Relaxed crystal structures

KNdSiS4 (P21), relaxed in r2SCAN:
{"group": "P2_1", "cell": {"a": 6.535, "b": 6.675, "c": 8.661, "beta": 107.23}, "sites": [["K", "2a", 0.2248, 0, 0.4329], ["Nd", "2a", 0.2713, 0.0179, 0.9494], ["Si", "2a", 0.2813, 0.4872, 0.182], ["S", "2a", 0.0861, 0.4871, 0.3351], ["S", "2a", 0.0959, 0.446, 0.9368], ["S", "2a", 0.4744, 0.7495, 0.2125], ["S", "2a", 0.487, 0.754, 0.7707]]}

K2MgSiS4 (C2), relaxed in r2SCAN:
{"group": "C2", "cell": {"a": 7.685, "b": 10.811, "c": 5.932, "beta": 118.47}, "sites": [["K", "2a", 0, 0.357, 0], ["K", "2b", 0, 0.6317, 0.5], ["Mg", "2a", 0, 0.9838, 0], ["Si", "2b", 0, 0.0023, 0.5], ["S", "4c", 0.1811, 0.1066, 0.8375], ["S", "4c", 0.8114, 0.8884, 0.5861]]}
